Relaxed structures from a DFT study of SiI4 adsorbed on Si-terminated PtSi(011) (axes b < a < c)

They can include metastable forms and reference structures, such as a clean host or a free molecule. Learned potentials proposed many of the starting structures, and made any amorphous part.

A slab (I4Pt48Si49), relaxed in rev-vdW-DF2 with the first 48 atoms held:
101
Lattice="13.2958 0 0 -5.9615 11.8844 0 0 0 27.5" pbc="T T F"
Si 6.135 1.099 6
Si 12.101 1.52 6
Si 1.321 4.07 6
Si 7.286 4.491 6
Si -3.494 7.041 6
Si 2.472 7.462 6
Si 4.988 10.012 6
Si -2.342 10.433 6
Pt 3.877 0.831 6.859
Pt 8.06 2.352 6.859
Pt -0.938 3.802 6.859
Pt 3.245 5.323 6.859
Pt 7.544 6.773 6.859
Pt -1.569 8.294 6.859
Pt 2.729 9.744 6.859
Pt 6.912 11.265 6.859
Pt 10.164 0.376 7.21
Pt 1.167 1.826 7.21
Pt 5.35 3.347 7.21
Pt 9.648 4.797 7.21
Pt 0.535 6.318 7.21
Pt 4.834 7.768 7.21
Pt -4.279 9.289 7.21
Pt 0.019 10.739 7.21
Si 7.906 0.108 8.069
Si 10.422 2.658 8.069
Si 3.091 3.079 8.069
Si 5.607 5.629 8.069
Si -1.723 6.051 8.069
Si 0.793 8.601 8.069
Si 6.758 9.022 8.069
Si -4.021 11.572 8.069
Si 4.608 0.151 9.099
Si 7.124 2.701 9.099
Si -0.206 3.122 9.099
Si 2.31 5.672 9.099
Si 8.275 6.093 9.099
Si -2.505 8.643 9.099
Si 3.461 9.065 9.099
Si 5.977 11.615 9.099
Pt 0.567 0.984 9.958
Pt 4.866 2.433 9.958
Pt 9.049 3.955 9.958
Pt 0.051 5.405 9.958
Pt 4.234 6.926 9.958
Pt 8.533 8.376 9.958
Pt -0.58 9.897 9.958
Pt 3.719 11.347 9.958
Pt 6.946 0.478 10.272
Pt 11.175 1.967 10.271
Pt 2.136 3.439 10.262
Pt 6.366 4.929 10.271
Pt -2.675 6.409 10.262
Pt 1.545 7.908 10.258
Pt 5.798 9.38 10.292
Pt -3.265 10.88 10.262
Si 2.85 1.298 11.123
Si 8.937 1.652 11.114
Si -1.973 4.27 11.127
Si 4.13 4.599 11.092
Si 6.532 7.233 11.069
Si -0.685 7.581 11.126
Si 1.689 10.211 11.102
Si 7.791 10.574 11.112
Si -0.431 1.227 12.288
Si 5.535 1.641 12.293
Si 8.055 4.197 12.278
Si 0.705 4.616 12.281
Si 3.232 7.17 12.28
Si 9.237 7.571 12.267
Si -1.556 10.126 12.29
Si 4.412 10.539 12.277
Pt 10.526 0.965 13.048
Pt 1.548 2.434 13.031
Pt 0.922 6.917 13.047
Pt -3.895 9.893 13.029
Pt 5.722 3.94 13.089
Pt 10.031 5.4 13.062
Pt 5.209 8.359 13.135
Pt 0.408 11.334 13.079
Pt 3.586 0.412 13.199
Pt 7.839 1.932 13.213
Pt -1.242 3.386 13.204
Pt 3.026 4.853 13.172
Pt 7.25 6.38 13.169
Pt -1.777 7.835 13.217
Pt 2.434 9.344 13.191
Pt 6.701 10.834 13.221
Si 7.528 8.671 14.026
Si 4.966 6.089 14.052
Si 2.661 11.653 14.071
Si 1.311 0.193 14.175
Si 3.814 2.693 14.178
Si 9.776 3.154 14.177
Si -0.991 5.679 14.188
Si 0.152 9.074 14.174
I 8.019 8.354 16.531
I 4.316 6.363 16.561
Si 5.197 9.05 16.598
I 2.988 11.322 16.551
I 5.106 9.242 19.149

A slab (I4Pt48Si49), relaxed in rev-vdW-DF2 with the first 48 atoms held:
101
Lattice="13.2958 0 0 -5.9615 11.8844 0 0 0 27.5" pbc="T T F"
Si 6.135 1.099 6
Si 12.101 1.52 6
Si 1.321 4.07 6
Si 7.286 4.491 6
Si -3.494 7.041 6
Si 2.472 7.462 6
Si 4.988 10.012 6
Si -2.342 10.433 6
Pt 3.877 0.831 6.859
Pt 8.06 2.352 6.859
Pt -0.938 3.802 6.859
Pt 3.245 5.323 6.859
Pt 7.544 6.773 6.859
Pt -1.569 8.294 6.859
Pt 2.729 9.744 6.859
Pt 6.912 11.265 6.859
Pt 10.164 0.376 7.21
Pt 1.167 1.826 7.21
Pt 5.35 3.347 7.21
Pt 9.648 4.797 7.21
Pt 0.535 6.318 7.21
Pt 4.834 7.768 7.21
Pt -4.279 9.289 7.21
Pt 0.019 10.739 7.21
Si 7.906 0.108 8.069
Si 10.422 2.658 8.069
Si 3.091 3.079 8.069
Si 5.607 5.629 8.069
Si -1.723 6.051 8.069
Si 0.793 8.601 8.069
Si 6.758 9.022 8.069
Si -4.021 11.572 8.069
Si 4.608 0.151 9.099
Si 7.124 2.701 9.099
Si -0.206 3.122 9.099
Si 2.31 5.672 9.099
Si 8.275 6.093 9.099
Si -2.505 8.643 9.099
Si 3.461 9.065 9.099
Si 5.977 11.615 9.099
Pt 0.567 0.984 9.958
Pt 4.866 2.433 9.958
Pt 9.049 3.955 9.958
Pt 0.051 5.405 9.958
Pt 4.234 6.926 9.958
Pt 8.533 8.376 9.958
Pt -0.58 9.897 9.958
Pt 3.719 11.347 9.958
Pt 6.95 0.472 10.272
Pt 11.171 1.962 10.278
Pt 2.131 3.445 10.272
Pt 6.36 4.936 10.265
Pt -2.676 6.416 10.261
Pt 1.546 7.903 10.258
Pt 5.807 9.383 10.261
Pt -3.267 10.878 10.263
Si 2.839 1.294 11.097
Si 8.922 1.661 11.116
Si -1.946 4.271 11.103
Si 4.122 4.624 11.107
Si 6.511 7.243 11.127
Si -0.682 7.58 11.12
Si 1.697 10.204 11.086
Si 7.797 10.552 11.131
Si -0.425 1.21 12.287
Si 5.563 1.626 12.278
Si 8.031 4.206 12.285
Si 0.739 4.606 12.279
Si 3.258 7.163 12.277
Si 9.196 7.59 12.286
Si -1.562 10.116 12.286
Si 4.418 10.55 12.279
Pt 5.715 3.941 13.048
Pt 10.036 5.394 13.015
Pt 0.928 6.914 13.029
Pt -3.888 9.893 13.036
Pt 10.529 0.981 13.069
Pt 1.553 2.408 13.081
Pt 5.218 8.377 13.063
Pt 0.398 11.328 13.085
Pt 3.59 0.425 13.179
Pt -1.197 3.398 13.196
Pt 3.03 4.892 13.205
Pt 7.238 6.368 13.21
Pt -1.791 7.822 13.198
Pt 2.423 9.33 13.171
Pt 6.7 10.812 13.224
Pt 7.845 1.927 13.278
Si 2.679 11.612 14.026
Si 3.811 2.731 14.064
Si 9.826 3.179 14.055
Si 1.305 0.158 14.165
Si -0.972 5.688 14.172
Si 4.96 6.123 14.184
Si 7.5 8.661 14.182
Si 0.141 9.051 14.173
Si 7.386 1.808 16.5
I 4.243 2.463 16.522
I 9.521 3.617 16.605
I 3.024 11.329 16.565
I 7.089 1.844 19.066

A slab (I4Pt48Si49), relaxed in rev-vdW-DF2 with the first 48 atoms held:
101
Lattice="13.2958 0 0 -5.9615 11.8844 0 0 0 27.5" pbc="T T F"
Si 6.135 1.099 6
Si 12.101 1.52 6
Si 1.321 4.07 6
Si 7.286 4.491 6
Si -3.494 7.041 6
Si 2.472 7.462 6
Si 4.988 10.012 6
Si -2.342 10.433 6
Pt 3.877 0.831 6.859
Pt 8.06 2.352 6.859
Pt -0.938 3.802 6.859
Pt 3.245 5.323 6.859
Pt 7.544 6.773 6.859
Pt -1.569 8.294 6.859
Pt 2.729 9.744 6.859
Pt 6.912 11.265 6.859
Pt 10.164 0.376 7.21
Pt 1.167 1.826 7.21
Pt 5.35 3.347 7.21
Pt 9.648 4.797 7.21
Pt 0.535 6.318 7.21
Pt 4.834 7.768 7.21
Pt -4.279 9.289 7.21
Pt 0.019 10.739 7.21
Si 7.906 0.108 8.069
Si 10.422 2.658 8.069
Si 3.091 3.079 8.069
Si 5.607 5.629 8.069
Si -1.723 6.051 8.069
Si 0.793 8.601 8.069
Si 6.758 9.022 8.069
Si -4.021 11.572 8.069
Si 4.608 0.151 9.099
Si 7.124 2.701 9.099
Si -0.206 3.122 9.099
Si 2.31 5.672 9.099
Si 8.275 6.093 9.099
Si -2.505 8.643 9.099
Si 3.461 9.065 9.099
Si 5.977 11.615 9.099
Pt 0.567 0.984 9.958
Pt 4.866 2.433 9.958
Pt 9.049 3.955 9.958
Pt 0.051 5.405 9.958
Pt 4.234 6.926 9.958
Pt 8.533 8.376 9.958
Pt -0.58 9.897 9.958
Pt 3.719 11.347 9.958
Pt 6.945 0.467 10.292
Pt 11.179 1.967 10.262
Pt 2.132 3.449 10.272
Pt 6.361 4.938 10.271
Pt -2.679 6.41 10.262
Pt 1.552 7.9 10.271
Pt 5.807 9.38 10.262
Pt -3.269 10.88 10.258
Si 2.836 1.298 11.103
Si 8.938 1.661 11.112
Si -1.965 4.269 11.123
Si 4.123 4.623 11.114
Si 6.509 7.242 11.127
Si -0.684 7.57 11.091
Si 1.717 10.205 11.069
Si 7.797 10.552 11.126
Si -0.408 1.213 12.29
Si 5.559 1.626 12.277
Si 8.051 4.199 12.288
Si 0.721 4.612 12.293
Si 3.241 7.169 12.278
Si 9.186 7.588 12.281
Si -1.582 10.142 12.281
Si 4.423 10.543 12.267
Pt 10.549 0.98 13.028
Pt 5.711 3.937 13.049
Pt 10.03 5.405 13.03
Pt -3.892 9.888 13.047
Pt 1.556 2.421 13.079
Pt 0.909 6.912 13.089
Pt 5.218 8.372 13.063
Pt 0.395 11.33 13.136
Pt 3.582 0.432 13.192
Pt 7.848 1.921 13.221
Pt -1.228 3.383 13.199
Pt 3.025 4.904 13.213
Pt 7.24 6.357 13.204
Pt -1.788 7.824 13.172
Pt 2.436 9.351 13.169
Pt 6.705 10.807 13.218
Si 2.715 11.643 14.024
Si 3.808 2.742 14.074
Si 0.152 9.059 14.051
Si 1.299 0.161 14.174
Si 9.793 3.164 14.177
Si -1 5.664 14.177
Si 4.962 6.126 14.177
Si 7.492 8.65 14.188
I 3.206 11.329 16.53
Si 6.341 0.126 16.606
I 4.13 2.42 16.554
I -0.494 9.319 16.562
I 6.249 0.314 19.156

A slab (I4Pt48Si49), relaxed in rev-vdW-DF2 with the first 48 atoms held:
101
Lattice="13.2958 0 0 -5.9615 11.8844 0 0 0 27.5" pbc="T T F"
Si 6.135 1.099 6
Si 12.101 1.52 6
Si 1.321 4.07 6
Si 7.286 4.491 6
Si -3.494 7.041 6
Si 2.472 7.462 6
Si 4.988 10.012 6
Si -2.342 10.433 6
Pt 3.877 0.831 6.859
Pt 8.06 2.352 6.859
Pt -0.938 3.802 6.859
Pt 3.245 5.323 6.859
Pt 7.544 6.773 6.859
Pt -1.569 8.294 6.859
Pt 2.729 9.744 6.859
Pt 6.912 11.265 6.859
Pt 10.164 0.376 7.21
Pt 1.167 1.826 7.21
Pt 5.35 3.347 7.21
Pt 9.648 4.797 7.21
Pt 0.535 6.318 7.21
Pt 4.834 7.768 7.21
Pt -4.279 9.289 7.21
Pt 0.019 10.739 7.21
Si 7.906 0.108 8.069
Si 10.422 2.658 8.069
Si 3.091 3.079 8.069
Si 5.607 5.629 8.069
Si -1.723 6.051 8.069
Si 0.793 8.601 8.069
Si 6.758 9.022 8.069
Si -4.021 11.572 8.069
Si 4.608 0.151 9.099
Si 7.124 2.701 9.099
Si -0.206 3.122 9.099
Si 2.31 5.672 9.099
Si 8.275 6.093 9.099
Si -2.505 8.643 9.099
Si 3.461 9.065 9.099
Si 5.977 11.615 9.099
Pt 0.567 0.984 9.958
Pt 4.866 2.433 9.958
Pt 9.049 3.955 9.958
Pt 0.051 5.405 9.958
Pt 4.234 6.926 9.958
Pt 8.533 8.376 9.958
Pt -0.58 9.897 9.958
Pt 3.719 11.347 9.958
Pt 6.952 0.473 10.268
Pt 11.174 1.971 10.268
Pt 2.138 3.444 10.267
Pt 6.361 4.94 10.268
Pt -2.674 6.419 10.256
Pt 1.548 7.912 10.264
Pt 5.806 9.386 10.266
Pt -3.268 10.884 10.263
Si 2.844 1.301 11.121
Si 8.943 1.639 11.127
Si -1.96 4.273 11.105
Si 4.13 4.611 11.123
Si 6.511 7.243 11.122
Si -0.688 7.589 11.114
Si 1.697 10.215 11.121
Si 7.795 10.556 11.119
Si -0.44 1.223 12.291
Si 5.533 1.643 12.29
Si 8.038 4.192 12.296
Si 0.718 4.611 12.289
Si 3.23 7.165 12.287
Si 9.193 7.59 12.283
Si -1.583 10.14 12.291
Si 4.379 10.56 12.29
Pt 1.542 2.425 13.049
Pt 10.023 5.397 12.99
Pt 0.902 6.92 13.032
Pt 5.206 8.372 13.044
Pt -3.912 9.901 13.043
Pt 0.396 11.342 13.049
Pt 10.528 0.98 13.061
Pt 5.716 3.952 13.055
Pt 3.574 0.426 13.201
Pt 7.835 1.905 13.207
Pt -1.241 3.395 13.188
Pt 3.02 4.872 13.201
Pt 7.237 6.368 13.203
Pt -1.797 7.845 13.192
Pt 2.425 9.336 13.199
Pt 6.684 10.818 13.2
Si -1.024 5.682 14.141
Si 1.292 0.17 14.173
Si 3.81 2.715 14.164
Si 9.789 3.148 14.18
Si 4.959 6.114 14.173
Si 7.473 8.658 14.15
Si 0.151 9.075 14.168
Si 2.662 11.627 14.166
I -3.199 8.718 16.893
I 10.117 4.698 17.002
I 0.27 6.76 17.304
Si -2.125 6.761 17.949
I -2.329 6.864 20.395

A slab (I4Pt48Si49), relaxed in rev-vdW-DF2 with the first 48 atoms held:
101
Lattice="13.2958 0 0 -5.9615 11.8844 0 0 0 27.5" pbc="T T F"
Si 6.135 1.099 6
Si 12.101 1.52 6
Si 1.321 4.07 6
Si 7.286 4.491 6
Si -3.494 7.041 6
Si 2.472 7.462 6
Si 4.988 10.012 6
Si -2.342 10.433 6
Pt 3.877 0.831 6.859
Pt 8.06 2.352 6.859
Pt -0.938 3.802 6.859
Pt 3.245 5.323 6.859
Pt 7.544 6.773 6.859
Pt -1.569 8.294 6.859
Pt 2.729 9.744 6.859
Pt 6.912 11.265 6.859
Pt 10.164 0.376 7.21
Pt 1.167 1.826 7.21
Pt 5.35 3.347 7.21
Pt 9.648 4.797 7.21
Pt 0.535 6.318 7.21
Pt 4.834 7.768 7.21
Pt -4.279 9.289 7.21
Pt 0.019 10.739 7.21
Si 7.906 0.108 8.069
Si 10.422 2.658 8.069
Si 3.091 3.079 8.069
Si 5.607 5.629 8.069
Si -1.723 6.051 8.069
Si 0.793 8.601 8.069
Si 6.758 9.022 8.069
Si -4.021 11.572 8.069
Si 4.608 0.151 9.099
Si 7.124 2.701 9.099
Si -0.206 3.122 9.099
Si 2.31 5.672 9.099
Si 8.275 6.093 9.099
Si -2.505 8.643 9.099
Si 3.461 9.065 9.099
Si 5.977 11.615 9.099
Pt 0.567 0.984 9.958
Pt 4.866 2.433 9.958
Pt 9.049 3.955 9.958
Pt 0.051 5.405 9.958
Pt 4.234 6.926 9.958
Pt 8.533 8.376 9.958
Pt -0.58 9.897 9.958
Pt 3.719 11.347 9.958
Pt 6.945 0.467 10.292
Pt 11.178 1.967 10.262
Pt 2.132 3.45 10.272
Pt 6.361 4.938 10.271
Pt -2.679 6.41 10.261
Pt 1.551 7.9 10.271
Pt 5.807 9.38 10.262
Pt -3.269 10.879 10.258
Si 2.836 1.298 11.102
Si 8.939 1.66 11.113
Si -1.965 4.269 11.123
Si 4.123 4.623 11.114
Si 6.508 7.241 11.127
Si -0.685 7.57 11.091
Si 1.717 10.205 11.069
Si 7.797 10.552 11.126
Si -0.41 1.213 12.29
Si 5.56 1.625 12.277
Si 8.05 4.198 12.288
Si 0.721 4.612 12.293
Si 3.24 7.168 12.278
Si 9.186 7.587 12.281
Si -1.582 10.141 12.28
Si 4.422 10.542 12.268
Pt 10.547 0.979 13.03
Pt 5.712 3.935 13.049
Pt 10.029 5.405 13.03
Pt -3.893 9.888 13.047
Pt 1.554 2.42 13.078
Pt 0.908 6.912 13.088
Pt 5.217 8.371 13.062
Pt 0.396 11.33 13.134
Pt 3.581 0.431 13.19
Pt 7.847 1.92 13.222
Pt -1.229 3.383 13.199
Pt 3.025 4.903 13.213
Pt 7.239 6.357 13.204
Pt -1.788 7.824 13.172
Pt 2.436 9.351 13.169
Pt 6.704 10.806 13.217
Si 2.714 11.642 14.029
Si 3.808 2.739 14.072
Si 0.151 9.061 14.052
Si 1.299 0.161 14.174
Si 9.792 3.164 14.178
Si -1.001 5.663 14.177
Si 4.961 6.124 14.178
Si 7.491 8.65 14.187
I 3.206 11.317 16.532
Si 6.346 0.148 16.601
I 4.123 2.4 16.553
I -0.511 9.344 16.556
I 6.26 0.328 19.152

A slab (I4Pt48Si49), relaxed in rev-vdW-DF2 with the first 48 atoms held:
101
Lattice="13.2958 0 0 -5.9615 11.8844 0 0 0 27.5" pbc="T T F"
Si 6.135 1.099 6
Si 12.101 1.52 6
Si 1.321 4.07 6
Si 7.286 4.491 6
Si -3.494 7.041 6
Si 2.472 7.462 6
Si 4.988 10.012 6
Si -2.342 10.433 6
Pt 3.877 0.831 6.859
Pt 8.06 2.352 6.859
Pt -0.938 3.802 6.859
Pt 3.245 5.323 6.859
Pt 7.544 6.773 6.859
Pt -1.569 8.294 6.859
Pt 2.729 9.744 6.859
Pt 6.912 11.265 6.859
Pt 10.164 0.376 7.21
Pt 1.167 1.826 7.21
Pt 5.35 3.347 7.21
Pt 9.648 4.797 7.21
Pt 0.535 6.318 7.21
Pt 4.834 7.768 7.21
Pt -4.279 9.289 7.21
Pt 0.019 10.739 7.21
Si 7.906 0.108 8.069
Si 10.422 2.658 8.069
Si 3.091 3.079 8.069
Si 5.607 5.629 8.069
Si -1.723 6.051 8.069
Si 0.793 8.601 8.069
Si 6.758 9.022 8.069
Si -4.021 11.572 8.069
Si 4.608 0.151 9.099
Si 7.124 2.701 9.099
Si -0.206 3.122 9.099
Si 2.31 5.672 9.099
Si 8.275 6.093 9.099
Si -2.505 8.643 9.099
Si 3.461 9.065 9.099
Si 5.977 11.615 9.099
Pt 0.567 0.984 9.958
Pt 4.866 2.433 9.958
Pt 9.049 3.955 9.958
Pt 0.051 5.405 9.958
Pt 4.234 6.926 9.958
Pt 8.533 8.376 9.958
Pt -0.58 9.897 9.958
Pt 3.719 11.347 9.958
Pt 6.954 0.467 10.262
Pt 11.174 1.966 10.258
Pt 2.131 3.438 10.292
Pt 6.364 4.938 10.262
Pt -2.683 6.421 10.272
Pt 1.547 7.909 10.271
Pt 5.803 9.382 10.262
Pt -3.263 10.871 10.271
Si 2.865 1.291 11.069
Si 8.944 1.638 11.126
Si -1.978 4.269 11.102
Si 4.124 4.631 11.113
Si 6.516 7.24 11.123
Si -0.692 7.595 11.114
Si 1.694 10.213 11.127
Si 7.798 10.541 11.092
Si -0.435 1.228 12.28
Si 5.569 1.63 12.267
Si 8.073 4.185 12.29
Si 0.745 4.597 12.276
Si 3.236 7.17 12.288
Si 9.202 7.583 12.294
Si -1.574 10.14 12.278
Si 4.371 10.559 12.281
Pt 10.55 0.975 13.047
Pt 5.733 3.951 13.03
Pt 0.897 6.907 13.048
Pt 5.215 8.377 13.031
Pt 1.542 2.417 13.133
Pt 10.036 5.392 13.079
Pt -3.907 9.883 13.089
Pt 0.402 11.343 13.062
Pt 3.583 0.438 13.169
Pt 7.851 1.894 13.217
Pt -1.233 3.402 13.191
Pt 3.033 4.892 13.222
Pt 7.253 6.354 13.199
Pt -1.79 7.875 13.213
Pt 2.425 9.328 13.204
Pt 6.693 10.796 13.172
Si 3.86 2.729 14.028
Si 1.299 0.148 14.051
Si -1.006 5.711 14.072
Si 9.78 3.132 14.174
Si 4.978 6.136 14.177
Si 7.481 8.635 14.177
Si 0.147 9.096 14.177
Si 2.676 11.621 14.188
I 4.354 2.409 16.532
I 0.643 0.426 16.558
Si 1.533 3.115 16.601
I -0.682 5.38 16.553
I 1.445 3.301 19.151
